Relaxed structures: R-3c AlF3(01-12) on R3m InGaZnO4(11-20)

4 cells of AlF3(01-12) on 2 of InGaZnO4(11-20), with [2-1-10] along [2-201]; the film is strained by +4.8% and −2.1% in the plane and −0.3% along its normal. The learned potential PET-MAD placed the film on the substrate, for up to three pairs of terminations. DFT then relaxed up to 6 Å on each side of the interface, with the rest of the substrate held and the rest of the film rigid, and the same atoms of each slab alone.

The interface (48 Al, 144 F, 22 Ga, 22 In, 88 O and 22 Zn atoms), relaxed in r2SCAN+rVV10:
346
Lattice="-3.822 8.5737 0 -11.4659 0 0 0 0 51.84" pbc="T T F"
O -13.31 4.18 6.587
O -7.577 4.18 6.587
O -13.363 7.833 6.617
O -7.63 7.833 6.617
O -11.153 2.14 6.697
O -5.42 2.14 6.697
O -9.683 5.733 6.73
O -3.95 5.733 6.73
In -9.531 3.436 6.844
In -3.798 3.436 6.844
Ga -13.57 6.018 6.858
Ga -7.837 6.018 6.858
Zn -11.1 0.28 6.956
Zn -5.367 0.28 6.956
O -10.439 8.067 8.225
O -4.706 8.067 8.225
Zn -12.371 8.566 8.239
Zn -6.638 8.566 8.239
O -8.553 2 8.257
O -2.82 2 8.257
In -12.398 3.05 8.258
In -6.665 3.05 8.258
Ga -10.542 6.088 8.339
Ga -4.809 6.088 8.339
O -12.428 6.097 8.402
O -6.695 6.097 8.402
O -10.586 4.138 8.571
O -4.853 4.138 8.571
O -11.488 1.94 9.987
O -5.755 1.94 9.987
In -9.554 2.963 10.014
In -3.821 2.963 10.014
O -7.678 4.095 9.981
O -1.945 4.095 9.981
Ga -13.383 6.053 10.018
Ga -7.65 6.053 10.018
O -9.55 6.177 9.996
O -3.817 6.177 9.996
O -13.33 8.072 9.951
O -7.597 8.072 9.951
Zn -15.267 8.552 10.007
Zn -9.534 8.552 10.007
Zn -8.599 0.006 11.644
Zn -2.866 0.006 11.644
O -8.599 1.974 11.644
O -2.866 1.974 11.644
In -12.421 3.033 11.644
In -6.688 3.033 11.644
O -10.51 4.107 11.644
O -4.777 4.107 11.644
O -12.421 6.074 11.644
Ga -10.51 6.055 11.644
O -6.688 6.074 11.644
Ga -4.777 6.055 11.644
O -10.51 8.024 11.644
O -4.777 8.024 11.644
Zn -11.466 0.006 13.298
Zn -5.733 0.006 13.298
O -11.466 1.974 13.298
O -5.733 1.974 13.298
In -9.555 3.033 13.298
In -3.822 3.033 13.298
O -7.644 4.107 13.298
O -1.911 4.107 13.298
Ga -13.377 6.055 13.298
O -9.555 6.074 13.298
Ga -7.644 6.055 13.298
O -3.822 6.074 13.298
O -13.377 8.024 13.298
O -7.644 8.024 13.298
Zn -8.599 0.006 14.953
Zn -2.866 0.006 14.953
O -8.599 1.974 14.953
O -2.866 1.974 14.953
In -12.421 3.033 14.953
In -6.688 3.033 14.953
O -10.51 4.107 14.953
O -4.777 4.107 14.953
O -12.421 6.074 14.953
Ga -10.51 6.055 14.953
O -6.688 6.074 14.953
Ga -4.777 6.055 14.953
O -10.51 8.024 14.953
O -4.777 8.024 14.953
Zn -11.466 0.006 16.608
Zn -5.733 0.006 16.608
O -11.466 1.974 16.608
O -5.733 1.974 16.608
In -9.555 3.033 16.608
In -3.822 3.033 16.608
O -7.644 4.107 16.608
O -1.911 4.107 16.608
Ga -13.377 6.055 16.608
O -9.555 6.074 16.608
Ga -7.644 6.055 16.608
O -3.822 6.074 16.608
O -13.377 8.024 16.608
O -7.644 8.024 16.608
Zn -8.599 0.006 18.263
Zn -2.866 0.006 18.263
O -8.599 1.974 18.263
O -2.866 1.974 18.263
In -12.421 3.033 18.263
In -6.688 3.033 18.263
O -10.51 4.107 18.263
O -4.777 4.107 18.263
O -12.421 6.074 18.263
Ga -10.51 6.055 18.263
O -6.688 6.074 18.263
Ga -4.777 6.055 18.263
O -10.51 8.024 18.263
O -4.777 8.024 18.263
O -11.429 1.904 19.796
Zn -15.176 8.544 19.816
O -5.703 1.974 19.945
In -9.504 3.017 19.852
In -3.846 3.106 19.936
O -1.929 4.065 19.937
Ga -7.649 6.045 19.942
O -9.547 6.107 19.897
O -3.844 6.06 19.93
O -7.686 8.054 19.893
O -7.575 4.123 19.977
Ga -13.381 6.029 19.958
O -13.29 7.999 19.967
Zn -9.606 8.56 19.956
O -10.666 4.059 21.25
Zn -2.805 0.13 21.333
O -4.826 8.173 21.402
O -8.556 1.987 21.536
In -12.359 2.86 21.483
Ga -10.59 5.989 21.549
O -12.497 5.979 21.629
Ga -4.815 6.124 21.615
Zn -8.488 0.025 21.667
O -2.852 2.065 21.67
In -6.605 2.895 21.706
O -4.743 4.139 21.696
O -6.761 6.299 21.661
O -10.409 7.94 21.689
Zn -11.251 0.08 22.871
In -9.578 3.288 22.964
O -9.623 5.49 23.025
O -11.308 2.014 23.066
O -3.811 6.473 23.073
O -5.483 1.715 23.17
Ga -7.802 5.77 23.18
In -3.873 3 23.332
O -7.466 3.986 23.28
Ga -13.444 6.307 23.282
O -13.266 8.147 23.279
Zn -9.442 8.376 23.412
O -13.144 4.84 24.289
O -8.023 7.225 24.294
F -2.752 1.378 24.38
F -10.977 7.55 24.486
F -4.557 4.55 24.692
F -9.143 2.577 24.858
F -10.923 4.205 25.785
F -6.102 6.341 25.784
F -3.582 7.133 25.804
F -9.072 0.03 25.949
F -6.551 0.894 25.852
F -8.454 5 25.871
F -4.366 2.215 25.957
F -1.703 2.882 25.976
Al -12.714 4.612 26.012
Al -2.656 1.407 26.148
Al -7.896 6.772 26.058
Al -4.569 5.537 26.197
Al -11.241 7.828 26.172
F -1.022 0.555 26.264
Al -9.39 3.462 26.329
Al -10.753 0.196 26.417
F -12.161 6.303 26.433
Al -6.048 2.428 26.52
F -9.613 7.143 26.547
F -7.339 8.463 26.475
F -2.984 4.877 26.636
F -10.437 1.913 26.775
F -7.754 2.759 26.809
F -5.665 4.112 26.779
F -2.751 1.761 27.925
F -12.383 4.255 27.895
F -4.699 6.127 27.933
F -7.64 6.371 27.877
F -11.379 8.274 27.941
F -9.535 3.999 28.007
F -5.679 1.838 28.098
F -14.355 8.273 28.058
F -0.73 1.112 29.317
F -9.664 1.819 29.344
F -4.892 3.961 29.332
F -2.666 5.431 29.337
F -11.561 6.146 29.343
F -9.342 7.586 29.342
F -6.785 8.268 29.349
F -7.433 3.248 29.354
Al -12.534 4.638 29.637
Al -7.764 6.771 29.646
Al -10.633 0.314 29.743
Al -2.495 1.403 29.681
Al -9.205 3.547 29.71
Al -4.428 5.689 29.676
Al -11.102 7.841 29.69
Al -5.847 2.46 29.756
F -2.023 3.118 29.979
F -8.722 5.267 30.01
F -6.194 5.959 30.01
F -6.843 0.969 30.096
F -4.243 1.696 30.081
F -10.965 3.826 30.055
F -3.982 7.398 30.098
F -12.865 8.11 30.064
F -10.752 0.828 31.422
F -2.237 0.98 31.42
F -5.975 2.971 31.422
F -8.926 3.123 31.42
F -12.663 5.115 31.422
F -4.148 5.267 31.42
F -7.886 7.258 31.422
F -10.837 7.41 31.42
F -8.688 0.165 32.795
F -6.125 0.832 32.789
F -3.91 2.308 32.795
F -1.347 2.975 32.789
F -10.598 4.451 32.795
F -8.036 5.119 32.789
F -5.821 6.595 32.795
F -3.258 7.262 32.789
Al -10.459 0.411 33.144
Al -2.338 1.483 33.144
Al -5.682 2.555 33.144
Al -9.027 3.627 33.144
Al -12.37 4.698 33.144
Al -4.249 5.77 33.144
Al -7.593 6.842 33.144
Al -10.938 7.914 33.144
F -0.763 0.667 33.498
F -10.021 2.137 33.502
F -7.451 2.81 33.498
F -5.244 4.281 33.502
F -2.674 4.954 33.498
F -11.932 6.424 33.502
F -9.362 7.097 33.498
F -7.155 8.568 33.502
F -2.441 1.984 34.867
F -5.392 2.136 34.866
F -9.13 4.128 34.867
F -12.081 4.28 34.866
F -4.352 6.271 34.867
F -7.303 6.423 34.866
F -11.041 8.415 34.867
F -13.992 8.567 34.866
F -11.843 1.321 36.24
F -9.28 1.988 36.234
F -7.065 3.465 36.24
F -4.502 4.132 36.234
F -13.754 5.608 36.24
F -11.191 6.275 36.234
F -8.976 7.751 36.24
F -6.413 8.418 36.234
Al -10.271 0.496 36.59
Al -2.148 1.568 36.59
Al -5.494 2.64 36.59
Al -8.837 3.712 36.59
Al -12.182 4.783 36.59
Al -4.059 5.855 36.59
Al -7.405 6.927 36.59
Al -10.748 7.998 36.59
F -6.488 1.15 36.947
F -3.918 1.823 36.943
F -1.71 3.294 36.947
F -10.606 3.967 36.943
F -8.399 5.437 36.947
F -5.829 6.11 36.943
F -3.621 7.581 36.947
F -12.517 8.254 36.943
F -10.374 0.998 38.313
F -1.859 1.149 38.311
F -5.597 3.141 38.313
F -8.548 3.293 38.311
F -12.285 5.284 38.313
F -3.77 5.436 38.311
F -7.508 7.428 38.313
F -10.459 7.58 38.311
F -8.309 0.334 39.686
F -5.747 1.001 39.68
F -3.532 2.478 39.686
F -12.435 3.145 39.68
F -10.22 4.621 39.686
F -7.657 5.288 39.68
F -5.443 6.764 39.686
F -14.346 7.431 39.68
Al -1.959 1.651 40.006
Al -8.648 3.795 40.006
Al -3.87 5.938 40.006
Al -10.559 8.081 40.006
Al -10.076 0.576 40.078
Al -5.298 2.72 40.078
Al -11.987 4.863 40.078
Al -7.21 7.007 40.078
F -2.941 0.163 40.407
F -0.385 0.845 40.404
F -9.629 2.306 40.407
F -7.074 2.988 40.404
F -4.852 4.449 40.407
F -2.296 5.132 40.404
F -11.54 6.593 40.407
F -8.985 7.275 40.404
F -6.884 0.066 41.698
F -2.107 2.209 41.698
F -8.795 4.352 41.698
F -4.017 6.496 41.698
F -9.803 0.175 41.834
F -5.026 2.318 41.834
F -11.714 4.462 41.834
F -6.937 6.605 41.834
F -2.256 0.009 43.173
F -11.591 1.285 43.185
F -8.945 2.152 43.173
F -6.813 3.429 43.185
F -4.168 4.296 43.173
F -13.502 5.572 43.185
F -10.856 6.439 43.173
F -8.724 7.716 43.185
Al -1.833 1.718 43.342
Al -8.522 3.861 43.342
Al -3.744 6.005 43.342
Al -10.433 8.148 43.342
Al -9.925 0.614 43.671
Al -5.148 2.758 43.671
Al -11.836 4.901 43.671
Al -7.059 7.045 43.671
F -6.049 1.139 43.944
F -3.486 1.981 43.905
F -12.738 3.282 43.944
F -10.175 4.125 43.905
F -7.96 5.426 43.944
F -5.397 6.268 43.905
F -14.649 7.569 43.944
F -12.086 8.411 43.905
F -10.077 1.162 45.24
F -5.3 3.305 45.24
F -11.988 5.449 45.24
F -7.21 7.592 45.24

The strained slab of R-3c AlF3(01-12) alone (48 Al and 144 F atoms), relaxed in r2SCAN+rVV10:
192
Lattice="-3.822 8.5737 0 -11.4659 0 0 0 0 34.56" pbc="T T F"
F -2.458 0.827 6.934
F -9.148 2.969 6.938
F -4.37 5.114 6.938
F -11.057 7.254 6.936
F -6.538 0.839 8.223
F -4.314 2.1 8.24
F -1.754 2.983 8.223
F -11.003 4.239 8.246
F -8.451 5.128 8.227
F -6.222 6.392 8.24
F -3.667 7.272 8.225
F -12.913 8.528 8.247
Al -2.638 1.357 8.497
Al -9.326 3.499 8.501
Al -4.549 5.646 8.5
Al -11.237 7.784 8.498
Al -10.734 0.252 8.815
Al -5.956 2.393 8.812
Al -12.645 4.537 8.815
Al -7.865 6.681 8.812
F -0.965 0.711 9.001
F -10.285 1.95 8.986
F -7.652 2.853 9
F -5.502 4.09 8.983
F -2.875 5.001 9.001
F -12.196 6.236 8.99
F -9.563 7.135 8.996
F -7.415 8.379 8.984
F -2.77 1.794 10.32
F -9.464 3.946 10.321
F -4.681 6.091 10.322
F -11.383 8.226 10.319
F -5.678 1.899 10.452
F -12.364 4.041 10.453
F -7.586 6.187 10.451
F -14.276 8.328 10.453
F -0.737 1.097 11.746
F -9.668 1.821 11.741
F -7.423 3.247 11.749
F -4.886 3.961 11.745
F -2.645 5.39 11.749
F -11.576 6.106 11.739
F -9.337 7.532 11.749
F -6.795 8.249 11.737
Al -10.619 0.317 12.142
Al -2.504 1.392 12.069
Al -5.843 2.459 12.143
Al -9.19 3.536 12.068
Al -12.529 4.603 12.142
Al -4.414 5.679 12.069
Al -7.754 6.748 12.142
Al -11.104 7.822 12.068
F -6.807 0.949 12.468
F -4.252 1.681 12.479
F -2.029 3.095 12.465
F -10.937 3.822 12.478
F -8.718 5.238 12.47
F -6.162 5.97 12.479
F -3.944 7.384 12.46
F -12.852 8.109 12.476
F -10.754 0.825 13.834
F -2.24 0.977 13.832
F -5.977 2.968 13.834
F -8.928 3.12 13.832
F -12.665 5.112 13.834
F -4.15 5.263 13.832
F -7.888 7.255 13.834
F -10.839 7.407 13.832
F -8.69 0.161 15.207
F -6.127 0.828 15.201
F -3.912 2.305 15.207
F -1.349 2.972 15.201
F -10.601 4.448 15.207
F -8.038 5.115 15.201
F -5.823 6.592 15.207
F -3.26 7.259 15.201
Al -10.461 0.408 15.556
Al -2.341 1.48 15.556
Al -5.684 2.552 15.556
Al -9.029 3.623 15.556
Al -12.372 4.695 15.556
Al -4.252 5.767 15.556
Al -7.595 6.839 15.556
Al -10.94 7.91 15.556
F -0.765 0.663 15.91
F -10.023 2.134 15.914
F -7.453 2.807 15.91
F -5.246 4.277 15.914
F -2.676 4.95 15.91
F -11.934 6.421 15.914
F -9.364 7.094 15.91
F -7.157 8.564 15.914
F -2.444 1.981 17.279
F -5.395 2.133 17.278
F -9.132 4.125 17.279
F -12.083 4.277 17.278
F -4.355 6.268 17.279
F -7.306 6.42 17.278
F -11.043 8.412 17.279
F -13.994 8.563 17.278
F -9.282 1.985 18.647
F -4.505 4.128 18.647
F -11.193 6.272 18.647
F -6.415 8.415 18.647
F -11.845 1.318 18.652
F -7.067 3.461 18.652
F -13.756 5.605 18.652
F -8.978 7.748 18.652
Al -10.273 0.493 19.002
Al -2.151 1.565 19.002
Al -5.496 2.637 19.002
Al -8.839 3.708 19.002
Al -12.184 4.78 19.002
Al -4.062 5.852 19.002
Al -7.407 6.923 19.002
Al -10.75 7.995 19.002
F -6.49 1.147 19.359
F -3.92 1.82 19.355
F -1.713 3.291 19.359
F -10.608 3.963 19.355
F -8.401 5.434 19.359
F -5.831 6.107 19.355
F -3.624 7.577 19.359
F -12.519 8.25 19.355
F -10.376 0.994 20.725
F -1.861 1.146 20.724
F -5.599 3.138 20.725
F -8.55 3.29 20.724
F -12.287 5.281 20.725
F -3.772 5.433 20.724
F -7.51 7.425 20.725
F -10.461 7.577 20.724
F -8.312 0.331 22.098
F -5.749 0.998 22.092
F -3.534 2.474 22.098
F -12.437 3.142 22.092
F -10.223 4.618 22.098
F -7.66 5.285 22.092
F -5.445 6.761 22.098
F -14.348 7.428 22.092
Al -1.962 1.648 22.418
Al -8.65 3.791 22.418
Al -3.873 5.935 22.418
Al -10.561 8.078 22.418
Al -10.078 0.573 22.49
Al -5.301 2.717 22.49
Al -11.989 4.86 22.49
Al -7.212 7.003 22.49
F -2.943 0.159 22.819
F -0.388 0.842 22.816
F -9.631 2.303 22.819
F -7.076 2.985 22.816
F -4.854 4.446 22.819
F -2.299 5.128 22.816
F -11.542 6.59 22.819
F -8.987 7.272 22.816
F -6.886 0.062 24.11
F -2.109 2.206 24.11
F -8.797 4.349 24.11
F -4.02 6.493 24.11
F -9.806 0.172 24.247
F -5.028 2.315 24.247
F -11.716 4.458 24.247
F -6.939 6.602 24.247
F -2.259 0.006 25.585
F -11.593 1.282 25.597
F -8.947 2.149 25.585
F -6.815 3.426 25.597
F -4.17 4.293 25.585
F -13.504 5.569 25.597
F -10.858 6.436 25.585
F -8.726 7.713 25.597
Al -1.835 1.715 25.754
Al -8.524 3.858 25.754
Al -3.746 6.002 25.754
Al -10.435 8.145 25.754
Al -9.927 0.611 26.083
Al -5.15 2.755 26.083
Al -11.838 4.898 26.083
Al -7.061 7.041 26.083
F -3.488 1.978 26.317
F -10.177 4.121 26.317
F -5.399 6.265 26.317
F -12.088 8.408 26.317
F -6.051 1.135 26.356
F -12.74 3.279 26.356
F -7.962 5.422 26.356
F -14.651 7.566 26.356
F -10.079 1.159 27.652
F -5.302 3.302 27.652
F -11.99 5.446 27.652
F -7.213 7.589 27.652
